Relaxed point defects in NaHf2Cu3O6 (C2/m)

Each is one defect in a periodic cell, named by the atoms that it adds and removes. Nearby atoms may have rearranged, and its site needn't be the most stable one. Unless it was free, the lattice is the bulk crystal's, which may come from another functional.

One interstitial O atom (Cu15Hf10Na5O31, charge -2), loosely relaxed in r2SCAN:
61
Lattice="7.5953 0 -5.7926 0 9.8715 0 6.6274 4.9358 5.7697" pbc="T T T"
Hf 7.586 6.589 -5.772
O 6.563 1.826 -4.752
O 6.517 7.998 -4.659
O 6.924 4.954 -4.647
Cu 9.575 6.818 -2.987
Cu 6.68 1.795 -2.932
Cu 9.671 3.144 -2.901
Cu 9.616 9.847 -2.917
Cu 6.641 5.043 -2.815
Cu 3.899 6.783 -2.815
Cu 6.565 7.926 -2.806
O 9.67 6.805 -1.176
O 3.905 2.993 -1.148
O 9.619 3.059 -1.059
O 12.089 4.906 -1.072
O 3.476 9.909 -1.139
O 9.295 9.908 -1.104
O 6.802 11.679 -1.117
O 12.431 11.721 -1.06
O 6.405 4.981 -0.988
O 3.963 6.761 -0.982
O 6.7 7.984 -0.973
O 12.432 8.121 -1.028
Na 2.834 4.92 -0.177
Hf 5.664 3.291 -0.102
Na 8.557 4.925 -0.144
Hf 11.406 6.596 -0.067
Hf 2.869 8.234 -0.095
Hf 8.537 8.203 -0.107
Na 5.68 9.875 -0.117
Hf 2.835 1.644 0.037
Hf 0.007 3.308 0.005
Na 11.384 9.891 0.035
Hf 8.545 11.497 0.016
Hf 11.383 13.184 0.002
Hf 5.696 6.553 0.469
O 7.444 3.07 1.019
O 4.748 4.714 0.959
O 10.646 4.966 1.026
O 7.763 6.695 0.958
O 1.795 6.794 0.997
O 10.345 8.025 0.98
O 4.55 8.276 1.006
O 7.847 9.839 1.04
O 2.091 9.867 1.034
O 4.643 11.679 1.028
O 1.806 3.132 1.075
O 10.309 11.747 1.12
O 5.728 6.502 2.454
Cu 4.61 4.784 2.849
Cu 10.283 5.048 2.815
Cu 10.305 7.881 2.808
Cu 7.509 12.97 2.845
Cu 7.756 6.744 2.851
Cu 4.624 8.245 2.898
Cu 7.548 9.833 2.854
Cu 4.689 11.733 2.878
O 7.713 6.851 4.726
O 7.295 9.891 4.68
O 7.626 12.96 4.668
Na 6.637 4.953 5.683

One interstitial Cu atom (Cu16Hf10Na5O30, charge +1), loosely relaxed in r2SCAN:
61
Lattice="7.5953 0 -5.7926 0 9.8715 0 6.6274 4.9358 5.7697" pbc="T T T"
Hf 7.552 6.597 -5.758
Hf 7.55 3.324 -5.745
O 6.491 1.876 -4.675
O 6.783 4.964 -4.719
O 6.496 8.046 -4.683
Cu 6.347 4.977 -2.952
Cu 6.647 1.902 -2.855
Cu 9.545 2.911 -2.922
Cu 3.763 3.163 -2.864
Cu 3.792 6.759 -2.866
Cu 9.561 6.999 -2.919
Cu 6.62 8.012 -2.861
Cu 9.448 9.906 -2.886
O 9.628 3 -1.102
O 6.265 4.962 -1.12
Na 8.558 4.958 -1.122
O 12.028 4.963 -1.056
O 9.623 6.92 -1.098
O 12.426 8.016 -1.067
O 3.48 9.895 -1.088
O 9.201 9.899 -1.065
O 12.423 11.777 -1.07
O 6.746 1.914 -1.025
O 3.865 3.124 -1.042
O 3.859 6.801 -1.041
O 6.747 8.011 -1.032
Na 11.35 9.897 -0.093
Hf 2.806 1.661 0.011
Hf 5.622 3.319 0.001
Na 14.184 4.962 -0.034
Hf 5.618 6.606 -0.01
Hf 11.353 6.605 0.033
Hf 2.806 8.264 0.026
Hf 8.527 8.278 0.021
Na 5.655 9.899 -0.017
Hf 8.527 11.52 0.021
Hf 11.353 13.19 0.032
Na 2.798 4.962 0.056
O 10.552 4.96 1.042
O 1.756 3.107 1.078
O 7.48 3.154 1.097
O 4.982 4.964 1.107
O 1.75 6.818 1.083
O 7.469 6.784 1.098
O 4.607 8.055 1.071
O 10.285 8.054 1.087
O 2.106 9.901 1.094
O 7.788 9.898 1.095
O 4.602 11.74 1.07
O 10.286 11.74 1.087
Cu 7.964 4.973 1.624
Cu 4.737 4.976 2.926
Cu 10.236 4.957 2.85
Cu 7.526 6.958 2.94
Cu 4.715 8.024 2.899
Cu 7.544 9.891 2.917
Cu 4.724 11.758 2.897
Cu 7.527 12.854 2.939
O 7.644 6.828 4.747
O 7.301 9.894 4.735
O 7.652 12.967 4.746

O in place of one Hf atom (Cu15Hf9Na5O31, charge -2), loosely relaxed in r2SCAN:
60
Lattice="7.5953 0 -5.7926 0 9.8715 0 6.6274 4.9358 5.7697" pbc="T T T"
O 6.561 8.187 -4.763
O 6.244 1.519 -4.595
O 6.648 5.324 -4.6
O 8.6 3.451 -4.062
Cu 6.471 1.641 -2.853
Cu 10.067 3.054 -2.853
Cu 6.433 5.177 -2.859
Cu 3.835 6.712 -2.919
Cu 9.47 6.801 -2.935
Cu 6.58 8.101 -2.94
Cu 9.607 9.791 -2.941
O 12.066 7.988 -1.208
O 9.628 3.012 -1.097
O 3.986 3.06 -1.125
O 6.373 4.922 -1.053
O 11.968 4.892 -1.136
O 9.43 6.699 -1.114
O 3.873 6.758 -1.098
O 6.67 8.023 -1.111
O 3.706 9.791 -1.117
O 9.23 9.853 -1.149
O 6.762 11.73 -1.066
O 12.393 11.782 -1.115
Hf 2.862 1.549 -0.219
Na 2.733 4.91 -0.217
Na 8.497 4.896 -0.099
Hf 8.507 8.192 -0.104
Na 11.467 9.797 -0.051
Hf 5.696 3.278 0.025
Hf 5.645 6.573 -0.015
Hf 11.387 6.602 -0.042
Hf 2.793 8.214 -0.049
Na 5.699 9.84 0.034
Hf 8.547 11.472 -0.037
Hf 11.397 13.189 0.085
O 10.462 4.873 1.002
O 1.794 6.795 1.035
O 7.411 6.805 1.013
O 4.607 8.009 1.018
O 10.204 8.003 1.02
O 7.797 9.845 0.982
O 2.218 9.892 1.038
O 4.685 11.684 1.048
O 10.303 11.669 1.04
O 7.503 12.947 1.048
O 2.3 3.15 1.129
O 4.936 4.923 1.064
Cu 7.646 6.734 2.819
Cu 4.448 8.014 2.828
Cu 10.414 7.974 2.828
Cu 7.62 10.031 2.785
Cu 10.45 14.755 2.822
Cu 4.59 4.882 2.857
Cu 4.719 11.753 2.869
Cu 7.583 12.996 2.881
O 7.409 10.196 4.53
O 7.865 6.578 4.578
O 7.673 13.107 4.7
Na 6.605 5.11 5.743
Hf 6.597 11.452 5.744

Na in place of one O atom (Cu15Hf10Na6O29, charge +1), loosely relaxed in r2SCAN:
60
Lattice="7.5953 0 -5.7926 0 9.8715 0 6.6274 4.9358 5.7697" pbc="T T T"
Hf 7.603 6.606 -5.774
Hf 7.562 3.347 -5.684
O 6.489 1.889 -4.677
O 6.907 4.988 -4.651
O 6.487 7.973 -4.676
Na 7.611 9.86 -4.234
Cu 9.458 2.946 -3.258
Cu 6.672 2.168 -2.869
Cu 9.548 6.741 -2.887
Cu 3.822 6.885 -2.879
Cu 3.779 3.082 -2.826
Cu 6.726 4.966 -2.823
Cu 6.489 7.793 -2.834
Cu 9.903 10.028 -2.785
O 9.634 3.055 -1.19
O 6.766 1.914 -1.07
O 12.022 4.964 -1.142
O 3.976 6.838 -1.052
O 9.596 6.821 -1.055
O 3.507 9.916 -1.063
O 12.458 11.734 -1.076
O 3.918 3.092 -0.993
O 6.457 4.979 -1.007
O 6.79 8.009 -1.038
O 12.492 8.039 -1.037
O 9.343 9.888 -1.037
Na 2.877 4.99 -0.124
Hf 8.574 11.561 -0.067
Hf 11.347 13.174 -0.072
Hf 5.726 3.335 0.038
Na 8.564 4.963 0.012
Hf 11.361 6.586 -0.01
Hf 2.888 8.234 0.019
Hf 8.56 8.28 0.035
Na 5.737 9.893 -0.049
Hf 2.93 1.63 0.123
Hf 5.729 6.608 0.084
Na 11.388 9.904 0.15
O 7.524 3.109 1.063
O 10.708 4.943 1.071
O 4.934 4.959 1.071
O 1.791 6.83 1.081
O 10.33 8.014 1.109
O 4.653 8.065 1.102
O 7.849 9.928 1.075
O 4.727 11.696 1.079
O 10.303 11.791 1.066
O 7.492 6.872 1.169
O 2.248 9.842 1.161
Cu 4.342 4.916 2.802
Cu 10.4 4.942 2.884
Cu 4.733 8.126 2.931
Cu 7.603 9.899 2.907
Cu 4.64 11.676 2.904
Cu 7.781 12.788 2.859
Cu 7.82 7.163 2.968
Na 6.682 5.056 4.276
O 7.336 9.873 4.742
O 7.728 12.95 4.695
O 7.815 6.978 4.847

Cu in place of one O atom (Cu16Hf10Na5O29, charge +2, atomic moments summing to 0.7 μB), loosely relaxed in r2SCAN:
60
Lattice="7.5953 0 -5.7926 0 9.8715 0 6.6274 4.9358 5.7697" pbc="T T T"
Na 7.595 9.866 -5.686
O 6.499 1.845 -4.733
O 6.869 4.948 -4.66
O 6.506 7.984 -4.725
Cu 6.74 1.928 -2.928
Cu 3.857 2.816 -2.938
Cu 9.043 3.441 -2.9
Cu 9.327 6.543 -2.863
Cu 3.921 6.987 -2.932
Cu 6.619 7.927 -2.902
Cu 3.817 9.787 -2.911
Cu 9.488 9.841 -2.89
Cu 6.838 4.88 -2.816
Na 2.833 4.9 -1.346
O 6.765 1.869 -1.101
O 3.977 2.945 -1.121
O 9.562 3.067 -1.097
O 12.133 4.918 -1.088
O 9.532 6.709 -1.052
O 3.963 6.843 -1.1
O 6.763 7.922 -1.076
O 12.384 8.048 -1.058
O 3.575 9.762 -1.087
O 9.218 9.828 -1.075
O 12.41 11.677 -1.092
O 6.419 4.898 -1.007
O 1.165 2.031 -0.855
Hf 2.969 1.467 -0.08
Na 5.724 9.805 -0.129
Hf 11.345 13.138 -0.073
Hf 5.706 3.242 0.024
Hf 11.33 6.518 -0.04
Hf 5.702 6.55 0.032
Hf 8.509 8.199 0.02
Hf 14.066 8.28 -0.013
Na 11.317 9.862 0.05
Hf 8.53 11.486 -0.021
Hf 14.162 11.503 -0.032
Hf 2.852 8.129 0.078
Na 8.516 4.905 0.159
O 10.3 7.966 1.041
O 7.743 9.847 1.031
O 10.3 11.724 1.041
O 4.823 4.88 1.051
O 10.679 4.9 1.05
O 1.813 6.593 1.066
O 4.629 7.973 1.103
O 2.169 9.83 1.087
O 4.622 11.654 1.062
O 7.44 12.89 1.108
O 7.418 6.808 1.181
Cu 2.784 4.816 1.481
Cu 7.21 9.828 2.783
Cu 4.788 4.855 2.903
Cu 4.813 8.091 2.908
Cu 4.8 11.616 2.877
Cu 7.523 12.897 2.937
Cu 7.6 6.944 3.026
O 7.165 9.853 4.629
O 7.709 12.913 4.767

Cu in place of one Hf atom (Cu16Hf9Na5O30, charge -3), loosely relaxed in r2SCAN:
60
Lattice="7.5953 0 -5.7926 0 9.8715 0 6.6274 4.9358 5.7697" pbc="T T T"
Hf 7.593 6.492 -5.791
O 6.462 1.708 -4.659
O 6.546 8.105 -4.737
O 6.778 5.133 -4.634
Cu 3.807 0.016 -2.894
Cu 6.624 1.765 -2.877
Cu 9.61 3.083 -2.88
Cu 6.566 5.045 -2.862
Cu 3.815 6.718 -2.897
Cu 9.506 6.794 -2.903
Cu 6.635 8.046 -2.914
Cu 9.536 9.86 -2.904
O 3.943 3.086 -1.07
O 9.598 3.076 -1.051
O 12.056 4.931 -1.097
O 3.895 6.751 -1.073
O 9.542 6.753 -1.073
O 6.728 8.025 -1.082
O 12.254 8.033 -1.146
O 3.634 9.844 -1.07
O 9.255 9.868 -1.093
O 6.77 11.723 -1.053
O 12.425 11.754 -1.085
O 6.407 4.916 -1.044
Na 0.004 0.063 -0.003
Hf 2.759 1.687 -0.012
Hf 5.679 3.265 0.03
Na 2.766 4.902 0.009
Na 8.547 4.931 -0.029
Hf 5.673 6.566 -0.017
Hf 11.475 6.63 -0.005
Hf 8.548 8.205 -0.046
Hf 2.828 8.255 -0.045
Na 11.458 9.84 -0.025
Na 5.682 9.868 0.006
Hf 8.553 11.502 -0.01
Hf 11.405 13.194 0.027
O 7.458 6.783 1.025
O 4.634 8.008 1.031
O 7.822 9.856 1.035
O 1.967 3.085 1.123
O 4.969 4.931 1.072
O 10.603 4.918 1.051
O 1.798 6.811 1.064
O 10.283 8.023 1.053
O 2.167 9.858 1.075
O 4.69 11.679 1.053
O 10.329 11.696 1.051
O 7.501 12.957 1.062
Cu 7.632 6.682 2.841
Cu 4.679 4.93 2.881
Cu 4.61 8.02 2.858
Cu 10.414 8.005 2.878
Cu 7.642 9.949 2.858
Cu 4.734 11.731 2.882
Cu 7.584 12.972 2.893
O 7.795 6.598 4.617
O 7.415 10.018 4.636
O 7.69 13.024 4.713
Cu 6.638 8.25 5.736

Hf in place of one Na atom (Cu15Hf11Na4O30, charge +3), loosely relaxed in r2SCAN:
60
Lattice="7.5953 0 -5.7926 0 9.8715 0 6.6274 4.9358 5.7697" pbc="T T T"
Hf 7.595 3.345 -5.782
O 6.684 1.615 -4.779
O 6.688 8.256 -4.784
O 6.867 4.943 -4.727
Cu 6.764 1.705 -2.918
Cu 9.451 3.036 -2.935
Cu 6.612 4.939 -2.909
Cu 3.807 6.766 -2.899
Cu 9.462 6.838 -2.937
Cu 6.756 8.167 -2.921
Cu 9.266 9.869 -2.943
O 6.761 1.866 -1.09
O 3.886 3.089 -1.075
O 9.628 3.096 -1.105
O 6.375 4.936 -1.097
O 3.881 6.784 -1.072
O 9.622 6.774 -1.106
O 6.766 8.006 -1.092
O 3.533 9.871 -1.059
O 9.217 9.873 -1.11
O 12.372 4.938 -1.023
O 12.471 7.988 -1.043
O 12.465 11.758 -1.046
Na 11.354 9.874 -0.089
Hf 2.922 1.674 -0.019
Hf 5.709 3.305 -0.009
Na 8.519 4.937 -0.03
Hf 5.708 6.568 -0.015
Hf 11.309 6.609 -0.02
Hf 2.925 8.199 -0.007
Hf 8.523 8.242 -0.016
Na 5.713 9.874 -0.005
Hf 8.521 11.504 -0.02
Hf 11.313 13.137 -0.01
Na 2.876 4.937 0.066
O 1.766 3.05 1.015
O 10.696 4.938 1.03
O 1.759 6.823 1.014
O 10.349 8.025 1.043
O 1.857 9.872 0.991
O 10.344 11.723 1.045
O 5.017 4.937 1.08
O 7.467 6.803 1.061
O 4.613 8.036 1.078
O 7.856 9.873 1.068
O 4.605 11.712 1.076
O 7.472 12.946 1.061
Cu 4.964 4.944 2.912
Cu 10.426 4.936 2.87
Cu 7.48 6.641 2.891
Cu 4.77 7.972 2.909
Cu 10.419 8.045 2.87
Cu 7.621 9.868 2.881
Cu 4.778 11.769 2.905
Cu 7.474 13.109 2.889
O 7.365 9.865 4.699
O 7.546 6.554 4.754
O 7.548 13.197 4.752
Hf 6.628 4.938 5.765
Hf 6.634 11.463 5.754
